Relaxed surfaces of Zr4FeN2 (Cmcm)

Miller indices refer to the conventional cell with roughly a = 3.3 Å, b = 11.1 Å, c = 11.7 Å. A slab's termination, or an adsorbate's site, needn't be the most stable one. Unless it was free, the lattice is the bulk crystal's, which may come from another functional.

A (130) slab with H added as an adsorbate (16 Fe, 1 H, 32 N and 64 Zr atoms, net moment 16.5 μB), relaxed in RPBE with the first 56 atoms held:
113
Lattice="11.7493 0 0 0 14.8577 0 0 0 24.0058" pbc="T T F"
Fe 8.812 5.271 6.202
Fe 8.812 12.7 6.202
Zr 8.812 2.699 6.431
Zr 8.812 10.128 6.431
Zr 7.148 7.399 6.695
Zr 10.476 7.399 6.695
Zr 7.148 14.828 6.695
Zr 10.476 14.828 6.695
N 6.599 2.171 6.805
N 11.025 2.171 6.805
N 6.599 9.6 6.805
N 11.025 9.6 6.805
Zr 5.951 4.358 7.207
Zr 11.673 4.358 7.207
N 0.701 6.576 7.249
N 5.174 6.576 7.249
Zr 5.951 11.787 7.207
Zr 11.673 11.787 7.207
N 0.701 14.005 7.249
N 5.174 14.005 7.249
Zr 1.249 1.386 7.604
Zr 4.626 1.386 7.604
Zr 1.249 8.815 7.604
Zr 4.626 8.815 7.604
Fe 2.937 3.465 7.838
Zr 2.937 6.038 7.76
Fe 2.937 10.893 7.838
Zr 2.937 13.466 7.76
Fe 8.812 0.078 8.634
Fe 8.812 7.506 8.634
Zr 8.812 4.929 8.754
Zr 8.812 12.358 8.754
Zr 7.209 2.132 9.116
Zr 10.415 2.132 9.116
Zr 7.209 9.561 9.116
Zr 10.415 9.561 9.116
N 6.569 4.37 9.262
N 11.055 4.37 9.262
N 6.569 11.799 9.262
N 11.055 11.799 9.262
Zr 0.001 6.584 9.56
Zr 5.874 6.584 9.56
Zr 0.001 14.013 9.56
Zr 5.874 14.013 9.56
N 0.72 1.341 9.755
N 5.154 1.341 9.755
N 0.72 8.77 9.755
N 5.154 8.77 9.755
Zr 1.32 3.568 10.002
Zr 4.555 3.568 10.002
Zr 1.32 10.997 10.002
Zr 4.555 10.997 10.002
Zr 2.937 0.763 10.269
Fe 2.937 5.657 10.27
Zr 2.937 8.192 10.269
Fe 2.937 13.086 10.27
Fe 8.812 2.258 11.24
Zr 8.812 7.154 11.236
Fe 8.812 9.69 11.234
Zr 8.812 14.584 11.24
Zr 7.195 4.348 11.502
Zr 10.429 4.348 11.502
Zr 7.195 11.777 11.502
Zr 10.429 11.778 11.503
N 6.596 6.575 11.751
N 11.027 6.575 11.751
N 6.592 14.006 11.756
N 11.033 14.006 11.756
Zr 0 1.334 11.95
Zr 5.875 1.334 11.95
Zr 5.876 8.761 11.946
Zr 11.747 8.761 11.946
N 0.694 3.547 12.243
N 5.18 3.548 12.243
N 0.695 10.974 12.245
N 5.18 10.974 12.245
Zr 1.332 5.785 12.388
Zr 4.542 5.785 12.388
Zr 1.336 13.211 12.388
Zr 4.539 13.21 12.389
Zr 2.937 2.99 12.74
Zr 2.937 10.405 12.759
Fe 2.938 0.409 12.868
Fe 2.937 7.835 12.876
Fe 8.812 4.447 13.667
Zr 8.813 9.308 13.746
Fe 8.813 11.882 13.677
Zr 8.812 1.882 13.752
Zr 7.128 6.527 13.9
Zr 10.496 6.527 13.9
Zr 7.116 13.974 13.905
Zr 10.508 13.975 13.905
N 6.563 1.349 14.257
N 11.061 1.35 14.257
Zr 0.081 3.552 14.3
Zr 5.793 3.552 14.3
N 6.58 8.769 14.258
N 11.044 8.769 14.258
Zr 0.073 10.991 14.3
Zr 5.801 10.989 14.301
N 0.72 5.747 14.7
N 5.154 5.746 14.7
N 0.716 13.167 14.686
N 5.159 13.166 14.685
Zr 1.304 0.513 14.832
Zr 4.571 0.512 14.832
Zr 1.265 7.938 14.808
Zr 4.61 7.937 14.808
Zr 2.938 5.22 15.085
Zr 2.938 12.641 15.053
Fe 2.939 2.715 15.266
Fe 2.938 10.047 15.358
H 2.937 14.557 16.032

A (130) slab with H added as an adsorbate (16 Fe, 1 H, 32 N and 64 Zr atoms, net moment 13.8 μB), relaxed in RPBE with the first 56 atoms held:
113
Lattice="11.7493 0 0 0 14.8577 0 0 0 24.0058" pbc="T T F"
Fe 8.812 5.271 6.202
Fe 8.812 12.7 6.202
Zr 8.812 2.699 6.431
Zr 8.812 10.128 6.431
Zr 7.148 7.399 6.695
Zr 10.476 7.399 6.695
Zr 7.148 14.828 6.695
Zr 10.476 14.828 6.695
N 6.599 2.171 6.805
N 11.025 2.171 6.805
N 6.599 9.6 6.805
N 11.025 9.6 6.805
Zr 5.951 4.358 7.207
Zr 11.673 4.358 7.207
N 0.701 6.576 7.249
N 5.174 6.576 7.249
Zr 5.951 11.787 7.207
Zr 11.673 11.787 7.207
N 0.701 14.005 7.249
N 5.174 14.005 7.249
Zr 1.249 1.386 7.604
Zr 4.626 1.386 7.604
Zr 1.249 8.815 7.604
Zr 4.626 8.815 7.604
Fe 2.937 3.465 7.838
Zr 2.937 6.038 7.76
Fe 2.937 10.893 7.838
Zr 2.937 13.466 7.76
Fe 8.812 0.078 8.634
Fe 8.812 7.506 8.634
Zr 8.812 4.929 8.754
Zr 8.812 12.358 8.754
Zr 7.209 2.132 9.116
Zr 10.415 2.132 9.116
Zr 7.209 9.561 9.116
Zr 10.415 9.561 9.116
N 6.569 4.37 9.262
N 11.055 4.37 9.262
N 6.569 11.799 9.262
N 11.055 11.799 9.262
Zr 0.001 6.584 9.56
Zr 5.874 6.584 9.56
Zr 0.001 14.013 9.56
Zr 5.874 14.013 9.56
N 0.72 1.341 9.755
N 5.154 1.341 9.755
N 0.72 8.77 9.755
N 5.154 8.77 9.755
Zr 1.32 3.568 10.002
Zr 4.555 3.568 10.002
Zr 1.32 10.997 10.002
Zr 4.555 10.997 10.002
Zr 2.937 0.763 10.269
Fe 2.937 5.657 10.27
Zr 2.937 8.192 10.269
Fe 2.937 13.086 10.27
Fe 8.815 2.257 11.238
Zr 8.816 7.152 11.242
Fe 8.811 9.686 11.239
Zr 8.81 14.582 11.238
Zr 10.433 4.348 11.509
Zr 7.197 4.351 11.505
Zr 7.193 11.78 11.505
Zr 10.429 11.775 11.503
N 6.595 6.577 11.754
N 11.035 6.574 11.757
N 6.59 14.007 11.758
N 11.028 14.003 11.752
Zr 5.881 1.335 11.942
Zr 11.745 1.33 11.95
Zr -0.001 8.762 11.948
Zr 5.878 8.762 11.947
N 0.698 3.552 12.245
N 5.184 3.551 12.242
N 0.694 10.978 12.247
N 5.181 10.98 12.246
Zr 1.341 5.791 12.389
Zr 4.542 5.789 12.39
Zr 1.334 13.215 12.393
Zr 4.532 13.222 12.39
Zr 2.942 2.986 12.724
Zr 2.939 10.42 12.75
Fe 2.92 0.416 12.874
Fe 2.942 7.849 12.858
Zr 8.819 1.886 13.745
Fe 8.819 4.46 13.659
Zr 8.816 9.305 13.749
Fe 8.808 11.881 13.672
Zr 7.126 6.528 13.905
Zr 10.51 6.518 13.909
Zr 7.107 13.972 13.912
Zr 10.492 13.954 13.9
N 11.041 1.325 14.242
N 6.565 1.342 14.254
Zr 0.145 3.545 14.32
Zr 5.78 3.546 14.301
N 6.569 8.773 14.257
N 11.059 8.768 14.259
Zr 0.079 10.985 14.302
Zr 5.797 10.987 14.3
N 0.749 5.737 14.711
N 5.151 5.737 14.702
N 0.727 13.173 14.703
N 5.143 13.186 14.695
Zr 1.246 0.517 14.847
Zr 4.566 0.559 14.804
Zr 1.285 7.939 14.806
Zr 4.597 7.935 14.807
Fe 2.85 2.748 15.138
Zr 2.956 5.173 15.129
Zr 2.942 12.656 15.08
Fe 2.945 10.074 15.297
H 1.378 2.463 15.867

A (130) slab with H added as an adsorbate (16 Fe, 1 H, 32 N and 64 Zr atoms, net moment 14.3 μB), relaxed in RPBE with the first 56 atoms held:
113
Lattice="11.7493 0 0 0 14.8577 0 0 0 24.0058" pbc="T T F"
Fe 8.812 5.271 6.202
Fe 8.812 12.7 6.202
Zr 8.812 2.699 6.431
Zr 8.812 10.128 6.431
Zr 7.148 7.399 6.695
Zr 10.476 7.399 6.695
Zr 7.148 14.828 6.695
Zr 10.476 14.828 6.695
N 6.599 2.171 6.805
N 11.025 2.171 6.805
N 6.599 9.6 6.805
N 11.025 9.6 6.805
Zr 5.951 4.358 7.207
Zr 11.673 4.358 7.207
N 0.701 6.576 7.249
N 5.174 6.576 7.249
Zr 5.951 11.787 7.207
Zr 11.673 11.787 7.207
N 0.701 14.005 7.249
N 5.174 14.005 7.249
Zr 1.249 1.386 7.604
Zr 4.626 1.386 7.604
Zr 1.249 8.815 7.604
Zr 4.626 8.815 7.604
Fe 2.937 3.465 7.838
Zr 2.937 6.038 7.76
Fe 2.937 10.893 7.838
Zr 2.937 13.466 7.76
Fe 8.812 0.078 8.634
Fe 8.812 7.506 8.634
Zr 8.812 4.929 8.754
Zr 8.812 12.358 8.754
Zr 7.209 2.132 9.116
Zr 10.415 2.132 9.116
Zr 7.209 9.561 9.116
Zr 10.415 9.561 9.116
N 6.569 4.37 9.262
N 11.055 4.37 9.262
N 6.569 11.799 9.262
N 11.055 11.799 9.262
Zr 0.001 6.584 9.56
Zr 5.874 6.584 9.56
Zr 0.001 14.013 9.56
Zr 5.874 14.013 9.56
N 0.72 1.341 9.755
N 5.154 1.341 9.755
N 0.72 8.77 9.755
N 5.154 8.77 9.755
Zr 1.32 3.568 10.002
Zr 4.555 3.568 10.002
Zr 1.32 10.997 10.002
Zr 4.555 10.997 10.002
Zr 2.937 0.763 10.269
Fe 2.937 5.657 10.27
Zr 2.937 8.192 10.269
Fe 2.937 13.086 10.27
Fe 8.812 2.264 11.24
Zr 8.812 7.147 11.244
Fe 8.812 9.688 11.235
Zr 8.812 14.585 11.23
Zr 7.195 4.349 11.509
Zr 10.429 4.349 11.509
Zr 7.195 11.778 11.502
Zr 10.429 11.778 11.502
N 6.59 6.58 11.752
N 11.034 6.58 11.752
N 6.595 14.007 11.75
N 11.029 14.007 11.75
Zr 5.881 1.336 11.946
Zr 11.743 1.336 11.946
Zr -0.001 8.765 11.943
Zr 5.875 8.765 11.943
N 0.691 3.547 12.249
N 5.184 3.547 12.249
N 0.694 10.978 12.244
N 5.181 10.978 12.244
Zr 1.337 5.784 12.391
Zr 4.538 5.784 12.391
Zr 1.335 13.216 12.388
Zr 4.54 13.216 12.388
Zr 2.937 2.989 12.755
Zr 2.937 10.421 12.754
Fe 2.937 0.414 12.871
Fe 2.937 7.842 12.875
Fe 8.812 4.506 13.665
Zr 8.812 9.313 13.746
Fe 8.812 11.888 13.669
Zr 8.812 1.902 13.759
Zr 7.127 6.523 13.897
Zr 10.497 6.523 13.897
Zr 7.124 13.961 13.9
Zr 10.5 13.961 13.9
N 6.575 1.338 14.252
N 11.049 1.338 14.252
Zr 0.062 3.564 14.303
Zr 5.812 3.564 14.303
N 6.575 8.784 14.259
N 11.049 8.784 14.259
Zr 0.074 10.99 14.298
Zr 5.801 10.99 14.298
N 0.721 5.745 14.705
N 5.154 5.745 14.705
N 0.725 13.181 14.7
N 5.149 13.181 14.7
Zr 1.273 0.523 14.809
Zr 4.602 0.523 14.809
Zr 1.269 7.948 14.81
Zr 4.605 7.948 14.81
H 8.812 3.603 15.016
Zr 2.937 5.215 15.075
Zr 2.937 12.652 15.076
Fe 2.937 2.649 15.308
Fe 2.937 10.073 15.304

A (130) slab with N added as an adsorbate (16 Fe, 33 N and 64 Zr atoms, net moment 15.3 μB), relaxed in RPBE with the first 56 atoms held:
113
Lattice="11.7493 0 0 0 14.8577 0 0 0 24.0058" pbc="T T F"
Fe 8.812 5.271 6.202
Fe 8.812 12.7 6.202
Zr 8.812 2.699 6.431
Zr 8.812 10.128 6.431
Zr 7.148 7.399 6.695
Zr 10.476 7.399 6.695
Zr 7.148 14.828 6.695
Zr 10.476 14.828 6.695
N 6.599 2.171 6.805
N 11.025 2.171 6.805
N 6.599 9.6 6.805
N 11.025 9.6 6.805
Zr 5.951 4.358 7.207
Zr 11.673 4.358 7.207
N 0.701 6.576 7.249
N 5.174 6.576 7.249
Zr 5.951 11.787 7.207
Zr 11.673 11.787 7.207
N 0.701 14.005 7.249
N 5.174 14.005 7.249
Zr 1.249 1.386 7.604
Zr 4.626 1.386 7.604
Zr 1.249 8.815 7.604
Zr 4.626 8.815 7.604
Fe 2.937 3.465 7.838
Zr 2.937 6.038 7.76
Fe 2.937 10.893 7.838
Zr 2.937 13.466 7.76
Fe 8.812 0.078 8.634
Fe 8.812 7.506 8.634
Zr 8.812 4.929 8.754
Zr 8.812 12.358 8.754
Zr 7.209 2.132 9.116
Zr 10.415 2.132 9.116
Zr 7.209 9.561 9.116
Zr 10.415 9.561 9.116
N 6.569 4.37 9.262
N 11.055 4.37 9.262
N 6.569 11.799 9.262
N 11.055 11.799 9.262
Zr 0.001 6.584 9.56
Zr 5.874 6.584 9.56
Zr 0.001 14.013 9.56
Zr 5.874 14.013 9.56
N 0.72 1.341 9.755
N 5.154 1.341 9.755
N 0.72 8.77 9.755
N 5.154 8.77 9.755
Zr 1.32 3.568 10.002
Zr 4.555 3.568 10.002
Zr 1.32 10.997 10.002
Zr 4.555 10.997 10.002
Zr 2.937 0.763 10.269
Fe 2.937 5.657 10.27
Zr 2.937 8.192 10.269
Fe 2.937 13.086 10.27
Fe 8.812 2.262 11.223
Zr 8.805 7.153 11.239
Fe 8.814 9.688 11.234
Zr 8.822 14.58 11.237
Zr 7.177 4.345 11.516
Zr 10.417 4.354 11.497
Zr 7.203 11.768 11.501
Zr 10.436 11.785 11.508
N 6.611 14 11.747
N 6.572 6.568 11.763
N 11.03 6.577 11.754
N 11.043 14.018 11.758
Zr 0.005 1.339 11.93
Zr 5.877 1.331 11.945
Zr 5.865 8.757 11.948
Zr 11.746 8.772 11.945
N 0.691 3.555 12.238
N 0.698 10.983 12.248
N 5.185 10.971 12.244
N 5.158 3.525 12.271
Zr 1.335 5.791 12.38
Zr 4.517 5.759 12.411
Zr 1.348 13.22 12.381
Zr 4.56 13.203 12.381
Fe 2.962 0.387 12.792
Zr 2.938 10.425 12.754
Zr 2.919 2.932 12.888
Fe 2.928 7.847 12.873
Fe 8.786 4.473 13.64
Zr 8.819 1.884 13.731
Zr 8.808 9.322 13.745
Fe 8.843 11.889 13.671
Zr 7.105 6.537 13.908
Zr 10.486 6.55 13.896
Zr 7.157 13.942 13.896
Zr 10.565 14.001 13.925
N 6.637 1.302 14.208
N 11.063 1.357 14.231
Zr 0.063 3.577 14.299
N 6.566 8.761 14.261
N 11.05 8.786 14.254
Zr 0.085 11.004 14.303
Zr 5.794 10.983 14.303
Zr 5.804 3.54 14.351
N 0.694 5.789 14.686
N 5.106 5.759 14.697
N 0.759 13.235 14.689
N 5.184 13.162 14.692
Zr 4.648 0.52 14.785
Zr 1.375 0.688 14.776
Zr 1.267 7.962 14.817
Zr 4.583 7.953 14.818
N 1.921 2.962 15.035
Zr 2.872 5.153 15.087
Zr 2.934 12.691 15.063
Fe 2.922 10.108 15.311
Fe 3.567 2.623 15.813

A (130) slab with N added as an adsorbate (16 Fe, 33 N and 64 Zr atoms, net moment 17 μB), relaxed in RPBE with the first 56 atoms held:
113
Lattice="11.7493 0 0 0 14.8577 0 0 0 24.0058" pbc="T T F"
Fe 8.812 5.271 6.202
Fe 8.812 12.7 6.202
Zr 8.812 2.699 6.431
Zr 8.812 10.128 6.431
Zr 7.148 7.399 6.695
Zr 10.476 7.399 6.695
Zr 7.148 14.828 6.695
Zr 10.476 14.828 6.695
N 6.599 2.171 6.805
N 11.025 2.171 6.805
N 6.599 9.6 6.805
N 11.025 9.6 6.805
Zr 5.951 4.358 7.207
Zr 11.673 4.358 7.207
N 0.701 6.576 7.249
N 5.174 6.576 7.249
Zr 5.951 11.787 7.207
Zr 11.673 11.787 7.207
N 0.701 14.005 7.249
N 5.174 14.005 7.249
Zr 1.249 1.386 7.604
Zr 4.626 1.386 7.604
Zr 1.249 8.815 7.604
Zr 4.626 8.815 7.604
Fe 2.937 3.465 7.838
Zr 2.937 6.038 7.76
Fe 2.937 10.893 7.838
Zr 2.937 13.466 7.76
Fe 8.812 0.078 8.634
Fe 8.812 7.506 8.634
Zr 8.812 4.929 8.754
Zr 8.812 12.358 8.754
Zr 7.209 2.132 9.116
Zr 10.415 2.132 9.116
Zr 7.209 9.561 9.116
Zr 10.415 9.561 9.116
N 6.569 4.37 9.262
N 11.055 4.37 9.262
N 6.569 11.799 9.262
N 11.055 11.799 9.262
Zr 0.001 6.584 9.56
Zr 5.874 6.584 9.56
Zr 0.001 14.013 9.56
Zr 5.874 14.013 9.56
N 0.72 1.341 9.755
N 5.154 1.341 9.755
N 0.72 8.77 9.755
N 5.154 8.77 9.755
Zr 1.32 3.568 10.002
Zr 4.555 3.568 10.002
Zr 1.32 10.997 10.002
Zr 4.555 10.997 10.002
Zr 2.937 0.763 10.269
Fe 2.937 5.657 10.27
Zr 2.937 8.192 10.269
Fe 2.937 13.086 10.27
Fe 8.812 2.259 11.225
Zr 8.812 7.155 11.236
Fe 8.812 9.691 11.233
Zr 8.812 14.585 11.233
Zr 10.429 4.35 11.504
Zr 7.194 4.35 11.504
Zr 7.194 11.779 11.496
Zr 10.429 11.78 11.496
N 6.596 6.574 11.752
N 11.028 6.574 11.752
N 6.583 14.006 11.764
N 11.04 14.007 11.764
Zr 5.879 8.759 11.944
Zr 11.745 8.759 11.944
Zr 0.007 1.331 11.958
Zr 5.867 1.331 11.958
N 0.695 3.542 12.252
N 5.18 3.542 12.252
N 0.693 10.977 12.252
N 5.181 10.977 12.252
Zr 1.331 5.782 12.39
Zr 4.543 5.782 12.39
Zr 1.34 13.212 12.4
Zr 4.534 13.212 12.4
Fe 2.938 0.413 12.825
Zr 2.937 2.983 12.753
Zr 2.937 10.397 12.761
Fe 2.937 7.844 12.872
Zr 8.812 1.901 13.746
Fe 8.811 4.447 13.667
Zr 8.813 9.3 13.747
Fe 8.812 11.871 13.665
Zr 7.128 6.526 13.901
Zr 10.496 6.526 13.901
Zr 7.138 13.988 13.896
Zr 10.486 13.989 13.897
N 6.59 1.357 14.247
N 11.034 1.357 14.246
Zr 0.077 3.541 14.307
Zr 5.798 3.54 14.307
N 6.578 8.774 14.256
N 11.046 8.773 14.256
Zr 0.057 10.984 14.294
Zr 5.818 10.982 14.293
N 0.688 13.165 14.626
N 5.186 13.165 14.627
N 0.719 5.752 14.696
N 5.156 5.752 14.696
Zr 1.268 7.941 14.809
Zr 4.607 7.941 14.81
Zr 1.332 0.469 14.897
Zr 4.544 0.468 14.897
Zr 2.937 5.232 15.08
Zr 2.938 12.758 15.193
Fe 2.938 2.766 15.301
Fe 2.938 10.034 15.352
N 2.938 14.634 16.067

A (130) slab with N added as an adsorbate (16 Fe, 33 N and 64 Zr atoms, net moment 13.6 μB), relaxed in RPBE with the first 56 atoms held:
113
Lattice="11.7493 0 0 0 14.8577 0 0 0 24.0058" pbc="T T F"
Fe 8.812 5.271 6.202
Fe 8.812 12.7 6.202
Zr 8.812 2.699 6.431
Zr 8.812 10.128 6.431
Zr 7.148 7.399 6.695
Zr 10.476 7.399 6.695
Zr 7.148 14.828 6.695
Zr 10.476 14.828 6.695
N 6.599 2.171 6.805
N 11.025 2.171 6.805
N 6.599 9.6 6.805
N 11.025 9.6 6.805
Zr 5.951 4.358 7.207
Zr 11.673 4.358 7.207
N 0.701 6.576 7.249
N 5.174 6.576 7.249
Zr 5.951 11.787 7.207
Zr 11.673 11.787 7.207
N 0.701 14.005 7.249
N 5.174 14.005 7.249
Zr 1.249 1.386 7.604
Zr 4.626 1.386 7.604
Zr 1.249 8.815 7.604
Zr 4.626 8.815 7.604
Fe 2.937 3.465 7.838
Zr 2.937 6.038 7.76
Fe 2.937 10.893 7.838
Zr 2.937 13.466 7.76
Fe 8.812 0.078 8.634
Fe 8.812 7.506 8.634
Zr 8.812 4.929 8.754
Zr 8.812 12.358 8.754
Zr 7.209 2.132 9.116
Zr 10.415 2.132 9.116
Zr 7.209 9.561 9.116
Zr 10.415 9.561 9.116
N 6.569 4.37 9.262
N 11.055 4.37 9.262
N 6.569 11.799 9.262
N 11.055 11.799 9.262
Zr 0.001 6.584 9.56
Zr 5.874 6.584 9.56
Zr 0.001 14.013 9.56
Zr 5.874 14.013 9.56
N 0.72 1.341 9.755
N 5.154 1.341 9.755
N 0.72 8.77 9.755
N 5.154 8.77 9.755
Zr 1.32 3.568 10.002
Zr 4.555 3.568 10.002
Zr 1.32 10.997 10.002
Zr 4.555 10.997 10.002
Zr 2.937 0.763 10.269
Fe 2.937 5.657 10.27
Zr 2.937 8.192 10.269
Fe 2.937 13.086 10.27
Fe 8.819 2.268 11.238
Zr 8.812 7.167 11.24
Fe 8.8 9.687 11.236
Zr 8.8 14.587 11.233
Zr 10.467 4.38 11.49
Zr 7.186 11.774 11.507
Zr 10.422 11.782 11.498
Zr 7.182 4.303 11.585
N 11.041 6.605 11.739
N 11.014 14.008 11.748
N 6.618 6.538 11.801
N 6.586 14.009 11.755
Zr 5.831 1.309 11.943
Zr 11.717 1.329 11.946
Zr 0.01 8.785 11.932
Zr 5.876 8.752 11.951
N 5.133 3.539 12.237
N 0.687 3.563 12.246
N 0.687 10.987 12.239
N 5.178 10.968 12.243
Zr 1.351 5.815 12.381
Zr 4.515 5.8 12.382
Zr 1.32 13.218 12.388
Zr 4.527 13.206 12.387
Zr 2.891 2.99 12.749
Zr 2.935 10.429 12.749
Fe 2.924 0.412 12.867
Fe 2.946 7.864 12.865
Fe 9.252 4.462 13.699
Fe 8.79 11.882 13.667
Zr 8.744 1.942 13.754
Zr 8.8 9.304 13.758
Zr 7.092 6.453 13.942
Zr 10.557 6.591 13.898
Zr 7.106 13.959 13.906
Zr 10.472 13.954 13.897
N 7.529 4.22 13.994
N 10.99 1.324 14.234
N 6.503 1.284 14.252
Zr 5.65 3.546 14.343
Zr 11.744 3.584 14.296
N 6.578 8.74 14.268
N 11.055 8.828 14.276
Zr 0.06 11.001 14.295
Zr 5.796 10.982 14.301
N 0.745 5.8 14.688
N 5.061 5.759 14.709
N 0.703 13.189 14.702
N 5.137 13.161 14.7
Zr 1.232 0.518 14.803
Zr 4.554 0.49 14.825
Zr 1.299 8.001 14.81
Zr 4.6 7.961 14.816
Zr 2.894 5.251 15.081
Zr 2.918 12.642 15.076
Fe 2.876 2.628 15.308
Fe 2.944 10.096 15.308

A (130) slab (16 Fe, 32 N and 64 Zr atoms, net moment 16 μB), relaxed in RPBE with the first 56 atoms held:
112
Lattice="11.7493 0 0 0 14.8577 0 0 0 24.0058" pbc="T T F"
Fe 8.812 5.271 6.202
Fe 8.812 12.7 6.202
Zr 8.812 2.699 6.431
Zr 8.812 10.128 6.431
Zr 7.148 7.399 6.695
Zr 10.476 7.399 6.695
Zr 7.148 14.828 6.695
Zr 10.476 14.828 6.695
N 6.599 2.171 6.805
N 11.025 2.171 6.805
N 6.599 9.6 6.805
N 11.025 9.6 6.805
Zr 5.951 4.358 7.207
Zr 11.673 4.358 7.207
N 0.701 6.576 7.249
N 5.174 6.576 7.249
Zr 5.951 11.787 7.207
Zr 11.673 11.787 7.207
N 0.701 14.005 7.249
N 5.174 14.005 7.249
Zr 1.249 1.386 7.604
Zr 4.626 1.386 7.604
Zr 1.249 8.815 7.604
Zr 4.626 8.815 7.604
Fe 2.937 3.465 7.838
Zr 2.937 6.038 7.76
Fe 2.937 10.893 7.838
Zr 2.937 13.466 7.76
Fe 8.812 0.078 8.634
Fe 8.812 7.506 8.634
Zr 8.812 4.929 8.754
Zr 8.812 12.358 8.754
Zr 7.209 2.132 9.116
Zr 10.415 2.132 9.116
Zr 7.209 9.561 9.116
Zr 10.415 9.561 9.116
N 6.569 4.37 9.262
N 11.055 4.37 9.262
N 6.569 11.799 9.262
N 11.055 11.799 9.262
Zr 0.001 6.584 9.56
Zr 5.874 6.584 9.56
Zr 0.001 14.013 9.56
Zr 5.874 14.013 9.56
N 0.72 1.341 9.755
N 5.154 1.341 9.755
N 0.72 8.77 9.755
N 5.154 8.77 9.755
Zr 1.32 3.568 10.002
Zr 4.555 3.568 10.002
Zr 1.32 10.997 10.002
Zr 4.555 10.997 10.002
Zr 2.937 0.763 10.269
Fe 2.937 5.657 10.27
Zr 2.937 8.192 10.269
Fe 2.937 13.086 10.27
Fe 8.812 2.259 11.235
Zr 8.812 7.154 11.237
Fe 8.813 9.688 11.235
Zr 8.812 14.582 11.237
Zr 7.195 4.349 11.503
Zr 10.428 4.349 11.503
Zr 7.195 11.778 11.503
Zr 10.429 11.778 11.503
N 6.595 6.576 11.751
N 11.029 6.576 11.751
N 6.595 14.005 11.751
N 11.029 14.005 11.751
Zr -0.001 1.333 11.946
Zr 5.876 1.333 11.946
Zr 5.875 8.762 11.946
Zr 11.748 8.762 11.946
N 0.693 3.548 12.243
N 5.181 3.547 12.245
N 0.694 10.976 12.244
N 5.181 10.976 12.244
Zr 1.334 5.785 12.39
Zr 4.54 5.786 12.389
Zr 1.334 13.214 12.39
Zr 4.54 13.214 12.389
Zr 2.937 2.989 12.753
Zr 2.937 10.417 12.752
Fe 2.938 0.411 12.874
Fe 2.937 7.839 12.873
Zr 8.812 1.88 13.746
Fe 8.811 4.452 13.672
Zr 8.812 9.309 13.747
Fe 8.812 11.881 13.671
Zr 7.123 6.532 13.902
Zr 10.5 6.531 13.902
Zr 7.123 13.96 13.902
Zr 10.501 13.96 13.902
N 6.575 1.341 14.257
N 11.047 1.342 14.258
Zr 0.075 3.559 14.298
Zr 5.8 3.559 14.299
N 6.575 8.771 14.257
N 11.048 8.77 14.257
Zr 0.075 10.988 14.299
Zr 5.799 10.987 14.299
N 0.724 5.745 14.702
N 5.149 5.745 14.701
N 0.725 13.174 14.701
N 5.15 13.175 14.702
Zr 1.273 0.518 14.812
Zr 4.601 0.516 14.812
Zr 1.273 7.946 14.811
Zr 4.601 7.946 14.811
Zr 2.935 5.217 15.075
Zr 2.937 12.646 15.076
Fe 2.933 2.644 15.301
Fe 2.937 10.075 15.302

A (130) slab (12 Fe, 24 N and 48 Zr atoms, net moment 15.3 μB), relaxed in RPBE:
84
Lattice="11.7493 0 0 0 14.8577 0 0 0 21.5459" pbc="T T F"
Fe 8.812 5.273 7.462
Fe 8.812 12.702 7.462
Zr 8.812 2.708 7.677
Zr 8.812 10.137 7.677
Zr 7.153 7.398 7.959
Zr 10.471 7.398 7.959
Zr 7.153 14.827 7.959
Zr 10.471 14.827 7.959
N 6.602 2.169 8.051
N 11.022 2.169 8.051
N 6.602 9.598 8.051
N 11.022 9.598 8.051
Zr 5.973 4.367 8.463
Zr 11.651 4.367 8.463
N 0.711 6.579 8.482
N 5.164 6.579 8.482
Zr 5.973 11.796 8.463
Zr 11.651 11.796 8.463
N 0.711 14.007 8.482
N 5.164 14.007 8.482
Zr 1.241 1.378 8.842
Zr 4.633 1.378 8.842
Zr 1.241 8.806 8.842
Zr 4.633 8.806 8.842
Zr 2.937 6.041 9.008
Zr 2.937 13.47 9.008
Fe 2.937 3.465 9.068
Fe 2.937 10.894 9.068
Fe 8.812 0.074 9.938
Fe 8.812 7.503 9.938
Zr 8.812 4.943 10.032
Zr 8.812 12.372 10.032
Zr 7.219 2.128 10.361
Zr 10.405 2.128 10.361
Zr 7.219 9.556 10.361
Zr 10.405 9.556 10.361
N 6.596 4.375 10.537
N 11.028 4.375 10.537
N 6.596 11.804 10.537
N 11.028 11.804 10.537
Zr 0 6.577 10.773
Zr 5.875 6.577 10.773
Zr 0 14.006 10.773
Zr 5.875 14.006 10.773
N 0.721 1.349 11.009
N 5.153 1.349 11.009
N 0.721 8.778 11.009
N 5.153 8.778 11.009
Zr 1.344 3.597 11.184
Zr 4.531 3.597 11.184
Zr 1.344 11.026 11.184
Zr 4.531 11.026 11.184
Zr 2.937 0.781 11.513
Zr 2.937 8.21 11.513
Fe 2.937 5.65 11.608
Fe 2.937 13.079 11.608
Fe 8.812 2.26 12.478
Zr 8.812 7.112 12.538
Fe 8.812 9.688 12.478
Zr 8.812 14.541 12.538
Zr 7.116 4.347 12.704
Zr 10.508 4.347 12.704
Zr 7.116 11.776 12.704
Zr 10.508 11.776 12.704
Zr 0.099 1.357 13.083
Zr 5.776 1.357 13.083
N 6.586 6.575 13.064
N 11.038 6.575 13.064
Zr 0.099 8.786 13.083
Zr 5.776 8.786 13.083
N 6.586 14.004 13.064
N 11.038 14.004 13.064
N 0.727 3.556 13.494
N 5.147 3.556 13.494
N 0.727 10.984 13.494
N 5.147 10.984 13.494
Zr 1.278 5.756 13.587
Zr 4.596 5.756 13.587
Zr 1.278 13.184 13.587
Zr 4.596 13.184 13.587
Zr 2.937 3.016 13.869
Zr 2.937 10.445 13.869
Fe 2.937 0.452 14.084
Fe 2.937 7.881 14.084
